Relaxed crystal structures

Pb2BiVO6 (P21/c), relaxed in r2SCAN+rVV10:
{"group": "P2_1/c", "cell": {"a": 7.736, "b": 5.723, "c": 29.404, "beta": 100.39}, "sites": [["Pb", "4e", 0.0858, 0.2111, 0.3225], ["Pb", "4e", 0.1533, 0.2239, 0.5757], ["Pb", "4e", 0.3144, 0.7131, 0.2698], ["Pb", "4e", 0.362, 0.7411, 0.524], ["Bi", "4e", 0.3642, 0.7436, 0.8922], ["Bi", "4e", 0.4229, 0.7446, 0.6498], ["V", "4e", 0.1284, 0.2377, 0.9507], ["V", "4e", 0.177, 0.212, 0.1894], ["O", "4e", 0.0143, 0.2455, 0.72], ["O", "4e", 0.0872, 0.7435, 0.0427], ["O", "4e", 0.1198, 0.5073, 0.6496], ["O", "4e", 0.179, 0.5477, 0.4467], ["O", "4e", 0.1616, 0.1169, 0.4015], ["O", "4e", 0.1927, 0.0439, 0.6562], ["O", "4e", 0.2663, 0.1496, 0.4983], ["O", "4e", 0.3218, 0.0199, 0.8353], ["O", "4e", 0.3637, 0.5346, 0.8283], ["O", "4e", 0.3746, 0.1391, 0.2238], ["O", "4e", 0.4007, 0.0265, 0.0919], ["O", "4e", 0.417, 0.5309, 0.0899]]}

BiVO4 (I41/a), relaxed in r2SCAN+U+rVV10:
{"group": "I4_1/a", "origin": 2, "cell": {"a": 5.109, "c": 11.563}, "sites": [["Bi", "4a", 0, 0.25, 0.125], ["V", "4b", 0, 0.25, 0.625], ["O", "16f", 0.1401, 0.001, 0.7042]]}

Bi2MoO6 (Pca21), relaxed in r2SCAN+rVV10:
{"group": "Pca2_1", "cell": {"a": 5.476, "b": 16.168, "c": 5.473}, "sites": [["Bi", "4a", 0.5215, 0.4219, 0.9761], ["Bi", "4a", 0.4819, 0.078, 0.9854], ["Mo", "4a", 0.009, 0.2497, -0.0092], ["O", "4a", 0.0561, 0.1406, 0.084], ["O", "4a", 0.2583, 0.9985, 0.2678], ["O", "4a", 0.2402, 0.4989, 0.256], ["O", "4a", 0.6871, 0.2324, 0.2404], ["O", "4a", 0.2066, 0.2671, 0.3451], ["O", "4a", 0.569, 0.3581, 0.5669]]}

Bi2PdO4 (P4/ncc), relaxed in r2SCAN+rVV10:
{"group": "P4/ncc", "origin": 2, "cell": {"a": 8.575, "c": 5.897}, "sites": [["Bi", "8f", -0.0812, 0.0812, 0.25], ["Pd", "4c", 0.25, 0.25, 0.082], ["O", "16g", 0.0411, 0.3582, 0.0906]]}

Bi4Au2O9 (P-421c), relaxed in r2SCAN+rVV10:
{"group": "P-42_1c", "cell": {"a": 8.667, "c": 6.006}, "sites": [["Bi", "8e", 0.1628, 0.8479, 0.2161], ["Au", "4d", 0, 0.5, 0.9183], ["O", "8e", 0.2882, 0.089, 0.0989], ["O", "8e", 0.394, 0.795, 0.0841], ["O", "2a", 0, 0, 0]]}

Bi2Pt2O7 (Fd-3m), relaxed in r2SCAN+rVV10:
{"group": "Fd-3m", "origin": 2, "cell": {"a": 10.393}, "sites": [["Bi", "16d", 0.5, 0.5, 0.5], ["Pt", "16c", 0, 0, 0], ["O", "48f", 0.3319, 0.125, 0.125], ["O", "8b", 0.375, 0.375, 0.375]]}
